Relaxed point defects in CaMgSiO4 (Pnma)

Each is one defect in a periodic cell, named by the atoms that it adds and removes. Nearby atoms may have rearranged, and its site needn't be the most stable one. Unless it was free, the lattice is the bulk crystal's, which may come from another functional.

Cr in place of one Mg atom (Ca16CrMg15O64Si16, charge +1, atomic moments summing to 2.7 μB), relaxed in r2SCAN:
112
Lattice="0 -6.3659 -9.6292 0 6.3659 -9.6292 11.0906 -6.3659 0" pbc="T T T"
O 1.567 -0.259 -18.016
Si 0.894 -1.592 -17.289
Mg 5.545 -3.184 -16.853
Si 10.238 -4.82 -16.433
O 9.494 -6.113 -15.762
O 9.489 -3.501 -15.827
O 6.124 -4.782 -15.653
O 0.864 -1.574 -15.684
O 0.604 1.572 -15.655
O 6.397 -1.591 -15.639
O 3.921 -3.471 -15.55
Si 4.658 -4.779 -14.882
Ca 3.082 -1.597 -14.543
Ca 8.031 -4.785 -14.357
Mg 0.008 -0.006 -14.43
Si 6.445 -1.595 -14.021
O 7.18 -6.656 -13.352
O 7.183 -2.905 -13.358
O 4.704 -4.777 -13.262
O 7.182 -0.29 -13.345
O 10.514 -7.972 -13.242
O 10.253 -4.77 -13.241
O 4.98 -1.597 -13.248
O 1.614 -2.919 -13.138
O 1.626 -0.301 -13.131
Si 0.889 -1.607 -12.469
Ca 2.523 -4.774 -12.174
Ca 2.495 1.581 -12.157
Mg 5.56 -6.368 -12.041
Mg 5.552 -3.189 -12.044
Mg 5.548 -0.007 -12.043
Ca 8.607 -7.964 -11.928
Ca 8.589 -1.618 -11.932
Si 10.212 -4.779 -11.62
O 9.48 -6.086 -10.951
O 9.483 -9.861 -10.92
O 9.484 -3.469 -10.945
O 6.397 -7.964 -10.823
O 0.584 -4.837 -10.809
O 6.126 -4.777 -10.833
O 0.845 -1.619 -10.85
O 6.402 -1.598 -10.824
O 0.589 1.59 -10.845
O 6.133 1.583 -10.831
O 0.788 4.866 -10.825
O 3.923 -6.084 -10.736
O 3.921 -3.471 -10.736
O 3.927 0.278 -10.735
O 3.929 2.889 -10.738
Si 4.659 -4.776 -10.064
Si 4.662 1.582 -10.064
Ca 3.098 -7.971 -9.77
Ca 3.071 -1.592 -9.74
Mg 0.015 -3.161 -9.635
Mg 11.082 -3.215 -9.633
Mg 0.003 -0.005 -9.635
Ca 8.026 -4.783 -9.528
Ca 8 1.596 -9.499
Si 6.435 -7.958 -9.205
Si 6.438 -1.6 -9.205
O 7.168 -9.265 -8.531
O 7.171 -6.653 -8.535
O 7.176 -2.904 -8.533
O 10.513 -1.54 -8.46
O 7.175 -0.292 -8.533
O 10.31 -11.242 -8.444
O 4.964 -7.959 -8.438
O 10.509 -7.965 -8.424
O 4.695 -4.777 -8.446
O 10.253 -4.757 -8.419
O 4.971 -1.599 -8.436
O 4.701 1.588 -8.446
O 1.614 -2.906 -8.324
O 1.617 -0.29 -8.318
O 1.615 3.486 -8.349
Si 0.885 -1.596 -7.649
Ca 2.509 -4.758 -7.337
Ca 2.491 1.588 -7.341
Mg 5.55 -6.368 -7.227
Mg 5.545 -3.187 -7.225
Mg 5.538 -0.007 -7.228
Ca 8.603 -7.956 -7.112
Ca 8.575 -1.601 -7.094
Si 10.209 -4.769 -6.8
O 9.472 -6.075 -6.137
O 9.483 -3.456 -6.13
O 6.118 -4.778 -6.021
O 0.845 -1.606 -6.028
O 6.393 -1.598 -6.007
O 0.584 1.596 -6.027
O 3.916 -6.086 -5.924
O 3.914 -3.47 -5.911
O 3.917 0.28 -5.917
Si 4.653 -4.781 -5.248
Ca 3.067 -1.591 -4.911
Mg 0.003 -3.188 -4.82
Mg -0.001 -0.004 -4.839
Mg 0.004 3.178 -4.82
Ca 8.016 -4.779 -4.726
Si 6.44 -1.597 -4.387
O 7.176 -2.905 -3.72
O 10.493 -7.948 -3.613
O 4.701 -4.785 -3.63
O 10.234 -4.802 -3.585
O 4.973 -1.594 -3.616
O 1.604 -0.263 -3.506
O 1.609 -2.875 -3.442
Si 0.859 -1.556 -2.837
Mg 5.553 -3.191 -2.416
Si 10.203 -4.784 -1.98
O 9.53 -6.117 -1.254
Cr 0.003 -0.006 -0.006

Cr in place of one Mg atom (Ca16CrMg15O64Si16, charge +3, atomic moments summing to 2.7 μB), relaxed in r2SCAN:
112
Lattice="0 -6.3659 -9.6292 0 6.3659 -9.6292 11.0906 -6.3659 0" pbc="T T T"
O 1.482 -0.225 -18.083
Si 0.86 -1.59 -17.296
Mg 5.542 -3.176 -16.85
Si 10.252 -4.848 -16.434
O 9.497 -3.519 -15.876
O 9.498 -6.126 -15.765
O 0.861 -1.547 -15.701
O 0.615 1.557 -15.669
O 6.127 -4.777 -15.648
O 6.387 -1.583 -15.643
O 3.919 -3.47 -15.541
Si 4.667 -4.774 -14.872
Ca 3.076 -1.589 -14.533
Ca 8.036 -4.785 -14.364
Mg 0.005 -0.007 -14.418
Si 6.437 -1.591 -14.027
O 7.178 -6.658 -13.353
O 7.183 -2.901 -13.367
O 4.714 -4.772 -13.254
O 10.262 -4.758 -13.253
O 4.976 -1.595 -13.252
O 7.182 -0.292 -13.343
O 10.505 -7.974 -13.235
O 1.603 -2.919 -13.133
O 1.618 -0.301 -13.125
Si 0.88 -1.605 -12.462
Ca 2.544 -4.761 -12.184
Ca 2.495 1.582 -12.158
Mg 5.561 -6.364 -12.033
Mg 5.551 -3.184 -12.039
Mg 5.543 -0.007 -12.04
Ca 8.608 -7.965 -11.913
Ca 8.569 -1.636 -11.926
Si 10.223 -4.775 -11.632
O 9.484 -6.078 -10.962
O 9.489 -3.467 -10.951
O 9.487 -9.888 -10.891
O 6.39 -7.962 -10.824
O 0.605 -4.855 -10.776
O 6.127 -4.772 -10.823
O 0.835 -1.62 -10.843
O 6.402 -1.594 -10.827
O 0.593 1.596 -10.846
O 6.139 1.583 -10.823
O 0.739 4.952 -10.796
O 3.92 -6.076 -10.725
O 3.921 -3.466 -10.728
O 3.927 0.282 -10.727
O 3.933 2.886 -10.734
Si 4.662 -4.769 -10.054
Si 4.668 1.582 -10.056
Ca 3.124 -7.979 -9.791
Ca 3.066 -1.585 -9.737
Mg 11.064 -3.236 -9.627
Mg 0.028 -3.13 -9.635
Mg 0.001 0 -9.631
Ca 8.027 -4.782 -9.525
Ca 7.968 1.613 -9.472
Si 6.425 -7.949 -9.206
Si 6.431 -1.598 -9.208
O 10.354 -11.318 -8.466
O 7.16 -9.253 -8.528
O 7.166 -6.649 -8.535
O 7.172 -2.9 -8.534
O 10.488 -1.511 -8.487
O 7.173 -0.291 -8.536
O 10.5 -7.962 -8.416
O 4.954 -7.95 -8.439
O 4.691 -4.772 -8.435
O 10.258 -4.746 -8.419
O 4.966 -1.594 -8.439
O 4.703 1.595 -8.438
O 1.605 3.522 -8.371
O 1.603 -2.899 -8.311
O 1.609 -0.288 -8.3
Si 0.87 -1.591 -7.63
Ca 2.523 -4.731 -7.336
Ca 2.484 1.599 -7.349
Mg 5.55 -6.36 -7.223
Mg 5.541 -3.182 -7.223
Mg 5.532 -0.003 -7.229
Ca 8.598 -7.948 -7.104
Ca 8.549 -1.606 -7.078
Si 10.213 -4.761 -6.8
O 9.475 -6.065 -6.137
O 9.49 -3.448 -6.129
O 6.117 -4.772 -6.01
O 0.831 -1.609 -6.009
O 6.378 -1.594 -6.008
O 0.588 1.608 -6.027
O 3.91 -6.075 -5.919
O 3.91 -3.466 -5.896
O 3.914 0.292 -5.909
Si 4.656 -4.775 -5.235
Ca 3.057 -1.581 -4.898
Mg 11.088 -6.36 -4.844
Mg 0.001 -3.183 -4.817
Mg 0.001 3.183 -4.816
Ca 8.017 -4.778 -4.729
Si 6.426 -1.593 -4.39
O 7.173 -2.897 -3.721
O 10.477 -7.923 -3.593
O 4.706 -4.784 -3.619
O 10.231 -4.819 -3.561
O 4.966 -1.59 -3.614
O 1.595 -0.24 -3.497
O 1.595 -2.847 -3.386
Si 0.841 -1.519 -2.828
Mg 5.55 -3.191 -2.412
Si 10.233 -4.777 -1.966
O 9.61 -6.142 -1.179
Cr 0.001 0 -0.002

Cr in place of one Mg atom (Ca16CrMg15O64Si16, charge +2, atomic moments summing to 1.8 μB), relaxed in HSE06:
112
Lattice="0 -6.3659 -9.6292 0 6.3659 -9.6292 11.0906 -6.3659 0" pbc="T T T"
O 1.475 -0.221 -18.106
Si 0.864 -1.586 -17.316
Mg 5.543 -3.179 -16.848
Si 10.254 -4.859 -16.432
O 9.5 -3.531 -15.883
O 9.5 -6.134 -15.766
O 6.118 -4.781 -15.656
O 0.87 -1.546 -15.725
O 0.615 1.551 -15.669
O 3.917 -3.471 -15.552
O 6.405 -1.585 -15.635
Si 4.655 -4.777 -14.887
Ca 3.094 -1.594 -14.54
Ca 8.02 -4.793 -14.37
Mg 0.009 -0.009 -14.416
Si 6.451 -1.595 -14.021
O 7.188 -6.661 -13.352
O 7.192 -2.905 -13.366
O 4.702 -4.775 -13.269
O 4.989 -1.6 -13.251
O 7.192 -0.298 -13.337
O 10.515 -7.981 -13.241
O 10.256 -4.761 -13.248
O 1.609 -2.926 -13.142
O 1.625 -0.31 -13.13
Si 0.89 -1.614 -12.472
Ca 2.551 -4.765 -12.189
Ca 2.493 1.575 -12.156
Mg 5.567 -6.366 -12.043
Mg 5.553 -3.19 -12.046
Mg 5.545 -0.012 -12.045
Ca 8.608 -7.966 -11.929
Ca 8.57 -1.649 -11.936
Si 10.215 -4.782 -11.628
O 9.481 -6.083 -10.961
O 9.491 -3.471 -10.952
O 9.492 -9.901 -10.885
O 0.846 -1.63 -10.855
O 6.402 -7.965 -10.816
O 0.603 -4.877 -10.766
O 6.119 -4.776 -10.831
O 6.417 -1.601 -10.819
O 0.586 1.592 -10.847
O 6.132 1.579 -10.829
O 0.732 4.973 -10.806
O 3.917 -6.08 -10.735
O 3.919 -3.471 -10.737
O 3.925 0.277 -10.736
O 3.93 2.881 -10.743
Si 4.654 -4.773 -10.067
Si 4.66 1.576 -10.068
Ca 3.149 -7.982 -9.796
Ca 3.079 -1.589 -9.733
Mg 11.057 -3.249 -9.627
Mg 0.04 -3.129 -9.64
Mg 0.003 -0.006 -9.635
Ca 8.017 -4.786 -9.536
Ca 7.95 1.607 -9.472
Si 6.439 -7.952 -9.201
Si 6.443 -1.603 -9.202
O 10.363 -11.347 -8.464
O 7.168 -9.257 -8.526
O 7.174 -6.652 -8.533
O 7.18 -2.904 -8.532
O 10.494 -1.502 -8.504
O 7.181 -0.297 -8.534
O 4.696 1.589 -8.453
O 4.967 -7.954 -8.44
O 10.51 -7.969 -8.421
O 4.681 -4.775 -8.45
O 10.25 -4.746 -8.414
O 4.979 -1.599 -8.438
O 1.606 3.525 -8.384
O 1.607 -2.905 -8.316
O 1.616 -0.292 -8.308
Si 0.882 -1.594 -7.642
Ca 2.527 -4.727 -7.332
Ca 2.49 1.591 -7.34
Mg 5.553 -6.364 -7.224
Mg 5.545 -3.185 -7.223
Mg 5.531 -0.009 -7.226
Ca 8.604 -7.951 -7.113
Ca 8.548 -1.61 -7.08
Si 10.206 -4.763 -6.797
O 9.472 -6.066 -6.138
O 9.488 -3.451 -6.127
O 6.109 -4.776 -6.018
O 0.841 -1.614 -6.022
O 6.397 -1.6 -6
O 0.581 1.606 -6.029
O 3.906 -6.079 -5.932
O 3.907 -3.47 -5.903
O 3.91 0.285 -5.917
Si 4.647 -4.781 -5.248
Mg 11.088 -6.367 -4.854
Ca 3.078 -1.583 -4.898
Mg 0.003 -3.188 -4.82
Mg 0.003 3.179 -4.82
Ca 8.003 -4.782 -4.728
Si 6.443 -1.599 -4.382
O 7.181 -2.904 -3.717
O 10.482 -7.926 -3.599
O 4.694 -4.79 -3.634
O 4.98 -1.594 -3.613
O 10.226 -4.83 -3.545
O 1.598 -0.241 -3.504
O 1.598 -2.844 -3.384
Si 0.844 -1.515 -2.839
Mg 5.555 -3.197 -2.42
Si 10.233 -4.79 -1.954
O 9.622 -6.154 -1.162
Cr 0.004 -0.006 -0.006

Cr in place of one Mg atom (Ca16CrMg15O64Si16, charge +1, atomic moments summing to 2.7 μB), relaxed in HSE06:
112
Lattice="0 -6.3659 -9.6292 0 6.3659 -9.6292 11.0906 -6.3659 0" pbc="T T T"
O 1.561 -0.255 -18.028
Si 0.891 -1.585 -17.301
Mg 5.547 -3.184 -16.854
Si 10.236 -4.822 -16.43
O 9.49 -6.111 -15.764
O 9.486 -3.505 -15.827
O 0.865 -1.576 -15.698
O 0.601 1.571 -15.659
O 6.121 -4.78 -15.65
O 3.92 -3.472 -15.551
O 6.401 -1.591 -15.632
Si 4.655 -4.778 -14.886
Ca 3.082 -1.597 -14.544
Ca 8.028 -4.785 -14.356
Mg 0.008 -0.007 -14.431
Si 6.448 -1.594 -14.017
O 7.182 -6.658 -13.353
O 7.184 -2.904 -13.359
O 4.698 -4.777 -13.269
O 4.983 -1.598 -13.251
O 7.185 -0.292 -13.344
O 10.518 -7.973 -13.239
O 10.25 -4.771 -13.234
O 1.616 -2.918 -13.138
O 1.627 -0.303 -13.132
Si 0.893 -1.607 -12.472
Ca 2.521 -4.775 -12.168
Ca 2.492 1.58 -12.154
Mg 5.559 -6.369 -12.042
Mg 5.553 -3.189 -12.044
Mg 5.547 -0.008 -12.043
Ca 8.609 -7.962 -11.931
Ca 8.591 -1.622 -11.933
Si 10.207 -4.779 -11.616
O 9.477 -6.085 -10.951
O 9.486 -9.867 -10.918
O 9.479 -3.47 -10.947
O 0.847 -1.621 -10.855
O 6.401 -7.964 -10.816
O 0.584 -4.848 -10.797
O 6.122 -4.778 -10.831
O 6.407 -1.598 -10.817
O 0.583 1.592 -10.847
O 6.128 1.583 -10.829
O 0.783 4.879 -10.829
O 3.921 -6.083 -10.736
O 3.919 -3.472 -10.736
O 3.924 0.279 -10.734
O 3.924 2.89 -10.737
Si 4.655 -4.775 -10.069
Si 4.657 1.584 -10.069
Ca 3.103 -7.968 -9.771
Ca 3.072 -1.593 -9.738
Mg 0.022 -3.162 -9.634
Mg 11.076 -3.214 -9.635
Mg 0.003 -0.005 -9.634
Ca 8.026 -4.782 -9.53
Ca 7.995 1.592 -9.497
Si 6.441 -7.959 -9.2
Si 6.443 -1.6 -9.201
O 7.174 -9.266 -8.532
O 7.173 -6.655 -8.535
O 4.691 -4.778 -8.452
O 7.177 -2.904 -8.533
O 10.514 -1.528 -8.471
O 7.176 -0.292 -8.534
O 4.696 1.588 -8.453
O 10.314 -11.254 -8.439
O 4.97 -7.959 -8.441
O 10.514 -7.968 -8.422
O 10.251 -4.755 -8.414
O 4.976 -1.598 -8.438
O 1.612 3.491 -8.351
O 1.618 -2.906 -8.322
O 1.62 -0.291 -8.318
Si 0.89 -1.597 -7.653
Ca 2.506 -4.754 -7.336
Ca 2.489 1.586 -7.338
Mg 5.551 -6.368 -7.226
Mg 5.545 -3.186 -7.225
Mg 5.538 -0.006 -7.227
Ca 8.605 -7.956 -7.115
Ca 8.577 -1.601 -7.101
Si 10.205 -4.769 -6.797
O 9.47 -6.073 -6.137
O 9.482 -3.457 -6.132
O 6.115 -4.777 -6.018
O 0.847 -1.605 -6.034
O 6.399 -1.599 -6.001
O 0.58 1.597 -6.03
O 3.913 -6.084 -5.926
O 3.913 -3.472 -5.91
O 3.915 0.282 -5.916
Si 4.65 -4.781 -5.253
Ca 3.069 -1.591 -4.913
Mg 0.003 -3.188 -4.82
Mg -0.001 -0.003 -4.838
Mg 0.004 3.178 -4.82
Ca 8.016 -4.779 -4.725
Si 6.443 -1.597 -4.383
O 7.177 -2.904 -3.718
O 10.497 -7.947 -3.61
O 4.696 -4.785 -3.637
O 10.233 -4.8 -3.571
O 4.976 -1.595 -3.619
O 1.607 -0.264 -3.505
O 1.611 -2.871 -3.441
Si 0.862 -1.554 -2.839
Mg 5.551 -3.191 -2.415
Si 10.208 -4.791 -1.968
O 9.538 -6.121 -1.24
Cr 0.004 -0.004 -0.004

Cr in place of one Mg atom (Ca16CrMg15O64Si16, atomic moments summing to 3.5 μB), relaxed in HSE06:
112
Lattice="0 -6.3659 -9.6292 0 6.3659 -9.6292 11.0906 -6.3659 0" pbc="T T T"
O 1.612 -0.279 -17.961
Si 0.895 -1.597 -17.285
Mg 5.547 -3.178 -16.85
Si 10.147 -4.711 -16.396
O 9.437 -6.051 -15.772
O 9.441 -3.429 -15.655
O 0.839 -1.578 -15.674
O 0.545 1.609 -15.678
O 6.124 -4.769 -15.64
O 6.394 -1.589 -15.623
O 3.922 -3.465 -15.541
Si 4.657 -4.771 -14.878
Mg 11.081 -6.355 -14.459
Ca 3.065 -1.589 -14.548
Ca 8.015 -4.771 -14.31
Si 6.44 -1.59 -14.007
O 7.166 -6.657 -13.343
O 4.695 -4.775 -13.262
O 7.164 -2.896 -13.333
O 7.182 -0.288 -13.343
O 10.509 -7.957 -13.245
O 10.239 -4.796 -13.219
O 4.971 -1.586 -13.247
O 1.617 -2.902 -13.135
O 1.623 -0.29 -13.142
Si 0.883 -1.591 -12.475
Ca 2.483 1.591 -12.154
Ca 2.485 -4.781 -12.149
Mg 5.542 -6.37 -12.036
Mg 5.545 -3.18 -12.033
Mg 5.552 -0.001 -12.037
Ca 8.602 -7.955 -11.933
Ca 8.624 -1.608 -11.934
Si 10.197 -4.793 -11.605
O 9.452 -9.837 -10.959
O 9.453 -6.088 -10.933
O 9.475 -3.481 -10.941
O 0.835 -1.596 -10.859
O 0.977 4.574 -10.898
O 6.391 -7.958 -10.812
O 0.569 -4.766 -10.823
O 6.121 -4.774 -10.825
O 6.403 -1.595 -10.814
O 0.576 1.556 -10.849
O 6.125 1.587 -10.831
O 3.92 -6.08 -10.729
O 3.918 -3.471 -10.733
O 3.926 0.281 -10.732
O 3.928 2.89 -10.735
Si 4.653 -4.774 -10.064
Si 4.659 1.587 -10.067
Ca 3.073 -7.97 -9.753
Ca 3.06 -1.593 -9.746
Mg 0.039 3.161 -9.653
Mg 11.053 -9.527 -9.609
Mg 0.001 0 -9.631
Ca 8.033 -4.773 -9.516
Ca 8.019 1.604 -9.508
Si 6.434 -7.953 -9.195
Si 6.44 -1.592 -9.198
O 7.165 -9.256 -8.527
O 7.167 -6.647 -8.53
O 7.174 -2.896 -8.529
O 7.173 -0.287 -8.533
O 10.115 -10.94 -8.364
O 4.968 -7.953 -8.431
O 10.516 -7.923 -8.412
O 4.689 -4.772 -8.448
O 10.258 -4.771 -8.403
O 4.972 -1.592 -8.437
O 10.523 -1.601 -8.439
O 4.701 1.592 -8.45
O 1.618 -2.886 -8.322
O 1.64 -0.278 -8.33
O 1.64 3.471 -8.303
Si 0.896 -1.574 -7.657
Ca 2.469 -4.759 -7.329
Ca 2.49 1.588 -7.329
Mg 5.541 -6.365 -7.225
Mg 5.548 -3.187 -7.229
Mg 5.551 0.004 -7.226
Ca 8.609 -7.957 -7.108
Ca 8.607 -1.585 -7.113
Si 10.21 -4.776 -6.787
O 9.47 -6.077 -6.121
O 9.476 -3.465 -6.127
O 6.121 -4.781 -6.016
O 0.854 -1.57 -6.043
O 6.397 -1.592 -6
O 0.584 1.59 -6.018
O 3.91 -6.078 -5.919
O 3.928 -3.471 -5.929
O 3.927 0.291 -5.919
Si 4.653 -4.777 -5.254
Ca 3.078 -1.596 -4.953
Mg 0.001 -3.183 -4.817
Mg 0.012 -0.012 -4.803
Mg 0.001 3.183 -4.816
Ca 8.028 -4.778 -4.714
Si 6.436 -1.596 -4.384
O 7.171 -2.901 -3.721
O 10.548 -7.976 -3.585
O 4.698 -4.777 -3.639
O 10.253 -4.789 -3.588
O 1.652 -2.937 -3.607
O 4.969 -1.597 -3.622
O 1.656 -0.316 -3.49
Si 0.946 -1.655 -2.866
Mg 5.546 -3.189 -2.412
Si 10.197 -4.769 -1.977
O 9.481 -6.087 -1.302
Cr 0.001 0 -0.002

Cr in place of one Mg atom (Ca16CrMg15O64Si16, charge -1, atomic moments summing to 4 μB), relaxed in HSE06:
112
Lattice="0 -6.3659 -9.6292 0 6.3659 -9.6292 11.0906 -6.3659 0" pbc="T T T"
O 1.91 -0.433 -17.699
Si 0.977 -1.661 -17.223
Mg 5.544 -3.185 -16.858
Si 10.131 -4.697 -16.396
O 9.429 -6.041 -15.764
O 0.533 1.609 -15.681
O 6.126 -4.77 -15.637
O 9.431 -3.421 -15.628
O 0.833 -1.665 -15.606
O 6.38 -1.613 -15.635
O 3.92 -3.477 -15.542
Si 4.659 -4.775 -14.873
Ca 3.054 -1.587 -14.575
Mg 11.08 -6.362 -14.467
Ca 8.013 -4.767 -14.301
Si 6.412 -1.603 -14.019
O 7.146 -0.296 -13.377
O 7.153 -6.647 -13.347
O 4.687 -4.779 -13.258
O 7.144 -2.901 -13.337
O 10.517 -7.936 -13.233
O 10.234 -4.784 -13.21
O 4.949 -1.598 -13.247
O 1.628 -0.273 -13.151
O 1.639 -2.884 -13.121
Si 0.895 -1.576 -12.474
Ca 2.436 -4.784 -12.114
Ca 2.48 1.603 -12.145
Mg 5.527 -6.369 -12.039
Mg 5.529 -3.182 -12.035
Mg 5.557 0.003 -12.042
Ca 8.601 -7.92 -11.943
Ca 8.616 -1.585 -11.944
Si 10.196 -4.776 -11.595
O 9.441 -9.748 -10.966
O 9.447 -6.072 -10.928
O 0.485 -4.719 -10.907
O 9.474 -3.466 -10.928
O 0.857 -1.569 -10.857
O 1.03 4.511 -10.911
O 6.392 -7.949 -10.815
O 6.119 -4.774 -10.829
O 6.383 -1.594 -10.818
O 0.575 1.555 -10.845
O 6.111 1.591 -10.832
O 3.922 -6.082 -10.724
O 3.913 -3.478 -10.724
O 3.919 0.282 -10.732
O 3.925 2.892 -10.73
Si 4.655 -4.779 -10.059
Si 4.653 1.588 -10.064
Ca 3.067 -7.97 -9.713
Ca 3.06 -1.597 -9.748
Mg 11.037 -9.538 -9.632
Mg 0.001 0 -9.631
Mg 0.056 3.172 -9.63
Ca 8.032 -4.769 -9.514
Ca 8.026 1.603 -9.549
Si 6.44 -7.954 -9.198
Si 6.438 -1.588 -9.203
O 7.167 -9.258 -8.532
O 7.174 -6.649 -8.53
O 7.18 -2.889 -8.538
O 7.17 -0.284 -8.538
O 10.064 -10.877 -8.352
O 4.982 -7.958 -8.43
O 10.518 -7.921 -8.417
O 4.709 -4.772 -8.444
O 10.236 -4.798 -8.405
O 4.974 -1.593 -8.433
O 10.607 -1.648 -8.356
O 4.7 1.583 -8.447
O 1.618 -2.9 -8.334
O 1.645 -0.295 -8.334
O 1.652 3.381 -8.295
Si 0.896 -1.591 -7.667
Ca 2.477 -4.781 -7.318
Ca 2.491 1.554 -7.319
Mg 5.536 -6.369 -7.22
Mg 5.564 -3.185 -7.227
Mg 5.566 0.003 -7.223
Ca 8.613 -7.969 -7.117
Ca 8.657 -1.582 -7.148
Si 10.198 -4.79 -6.788
O 9.465 -6.094 -6.111
O 9.454 -3.483 -6.141
O 0.859 -1.582 -6.052
O 6.144 -4.769 -6.015
O 6.406 -1.587 -6.005
O 0.576 1.57 -6.029
O 3.947 -6.071 -5.885
O 3.948 -3.466 -5.925
O 3.939 0.281 -5.915
Si 4.681 -4.764 -5.244
Ca 3.08 -1.6 -4.961
Mg 0.001 -3.183 -4.816
Mg 0.012 -0.005 -4.795
Mg 0.001 3.183 -4.816
Ca 8.038 -4.78 -4.687
Si 6.433 -1.591 -4.389
O 10.259 -4.701 -3.656
O 7.172 -2.889 -3.72
O 10.56 -7.975 -3.581
O 4.713 -4.753 -3.628
O 1.662 -2.946 -3.634
O 4.967 -1.596 -3.625
O 1.664 -0.326 -3.498
Si 0.962 -1.67 -2.866
Mg 5.549 -3.181 -2.404
Si 10.115 -4.705 -2.04
O 9.182 -5.934 -1.563
Cr 0.001 0 -0.002

Fe in place of one Ca atom (Ca15FeMg16O64Si16, charge +2, atomic moments summing to 3.9 μB), loosely relaxed in r2SCAN:
112
Lattice="0 -6.3659 -9.6292 0 6.3659 -9.6292 11.0906 -6.3659 0" pbc="T T T"
O 1.719 0.029 -17.703
Si 0.966 -1.435 -17.184
Mg 5.542 -3.178 -16.88
Si 10.237 -4.775 -16.426
O 9.545 -6.076 -15.718
O 6.139 -4.776 -15.671
O 9.546 -3.475 -15.718
O 6.333 -1.516 -15.674
O 0.679 1.59 -15.675
O 3.926 -3.472 -15.57
O 0.866 -1.528 -15.586
Si 4.671 -4.776 -14.899
Ca 3.028 -1.658 -14.52
Mg 0.01 -0.011 -14.362
Mg 0.01 3.192 -14.362
Ca 8.036 -4.775 -14.334
Si 6.414 -1.558 -14.054
O 7.158 -6.681 -13.408
O 7.157 -2.871 -13.408
O 7.139 -0.252 -13.375
O 4.717 -4.775 -13.28
O 4.948 -1.562 -13.278
O 10.518 -7.978 -13.192
O 10.322 -4.775 -13.187
O 1.617 -2.923 -13.131
O 1.633 -0.314 -13.072
Si 0.895 -1.628 -12.425
Mg 5.551 -6.361 -12.074
Ca 2.486 -4.776 -12.15
Mg 5.551 -3.191 -12.074
Ca 2.454 1.59 -12.117
Mg 5.544 -0.02 -12.04
Ca 8.594 -7.95 -11.947
Ca 8.593 -1.601 -11.947
Si 10.27 -4.775 -11.558
O 9.433 -9.836 -10.956
O 9.534 -6.097 -10.915
O 0.54 -4.775 -10.881
O 9.533 -3.453 -10.915
O 6.11 1.59 -10.884
O 6.403 -7.958 -10.849
O 3.932 -6.081 -10.766
O 6.135 -4.776 -10.841
O 3.932 -3.471 -10.767
O 0.878 -1.668 -10.798
O 6.402 -1.595 -10.848
O 0.633 1.591 -10.757
O 0.878 4.848 -10.797
O 3.923 0.28 -10.747
O 3.924 2.9 -10.748
Si 4.655 -4.776 -10.089
Si 4.656 1.59 -10.085
Ca 3.13 -7.943 -9.792
Ca 3.13 -1.609 -9.792
Mg 11.038 -9.605 -9.672
Ca 8.066 -4.775 -9.559
Mg 0.066 -0.062 -9.587
Mg 0.066 3.243 -9.587
Ca 7.998 1.59 -9.546
Si 6.465 -7.957 -9.231
Si 6.464 -1.594 -9.23
O 7.202 -6.646 -8.561
O 7.202 -2.905 -8.56
O 7.189 -9.259 -8.543
O 4.99 -7.947 -8.47
O 4.67 -4.776 -8.462
O 4.99 -1.605 -8.47
O 7.188 -0.293 -8.544
O 4.707 1.59 -8.468
O 10.241 -11.141 -8.411
O 10.632 -8.108 -8.381
O 10.364 -4.776 -8.412
O 10.633 -1.443 -8.381
O 1.751 -0.503 -8.257
O 1.752 3.682 -8.257
O 1.717 -3.215 -8.074
Si 0.965 -1.751 -7.555
Ca 2.488 1.59 -7.36
Mg 5.548 -6.346 -7.349
Mg 5.547 -3.206 -7.348
Mg 5.542 -0.008 -7.251
Ca 8.633 -7.984 -7.123
Fe 2.35 -4.775 -7.115
Ca 8.633 -1.567 -7.123
Si 10.242 -4.776 -6.797
O 9.483 -6.086 -6.161
O 9.483 -3.465 -6.161
O 3.534 -5.971 -6.084
O 5.891 -4.777 -6.053
O 3.534 -3.58 -6.085
O 0.865 -1.659 -5.956
O 6.334 -1.671 -6.045
O 0.605 1.59 -6.006
O 3.926 0.287 -5.94
Si 4.438 -4.776 -5.319
Ca 3.028 -1.528 -4.891
Mg 11.072 -6.361 -4.794
Ca 7.986 -4.776 -4.777
Mg 11.073 -3.19 -4.794
Si 6.415 -1.628 -4.425
O 4.512 -4.776 -3.73
O 7.141 -2.934 -3.745
O 10.517 -7.939 -3.562
O 10.186 -4.775 -3.632
O 4.949 -1.623 -3.649
O 1.617 -0.263 -3.502
O 1.632 -2.871 -3.442
Si 0.894 -1.557 -2.795
Mg 5.545 -3.166 -2.411
Si 10.154 -4.775 -2.016
O 9.434 -6.081 -1.326
Mg 11.039 -6.312 -0.042
